Relaxed crystal structures

LiMoPd3 (I4mm), relaxed in r2SCAN:
{"group": "I4mm", "cell": {"a": 2.755, "c": 56.587}, "sites": [["Li", "2a", 0, 0, 0], ["Pd", "2a", 0, 0, 0.5308], ["Mo", "2a", 0, 0, 0.0648], ["Pd", "2a", 0, 0, 0.5989], ["Pd", "2a", 0, 0, 0.1356], ["Mo", "2a", 0, 0, 0.6696], ["Pd", "2a", 0, 0, 0.2037], ["Pd", "2a", 0, 0, 0.7396], ["Li", "2a", 0, 0, 0.271], ["Pd", "2a", 0, 0, 0.8024], ["Li", "2a", 0, 0, 0.3338], ["Pd", "2a", 0, 0, 0.8652], ["Pd", "2a", 0, 0, 0.4012], ["Mo", "2a", 0, 0, 0.9354], ["Pd", "2a", 0, 0, 0.4692]]}
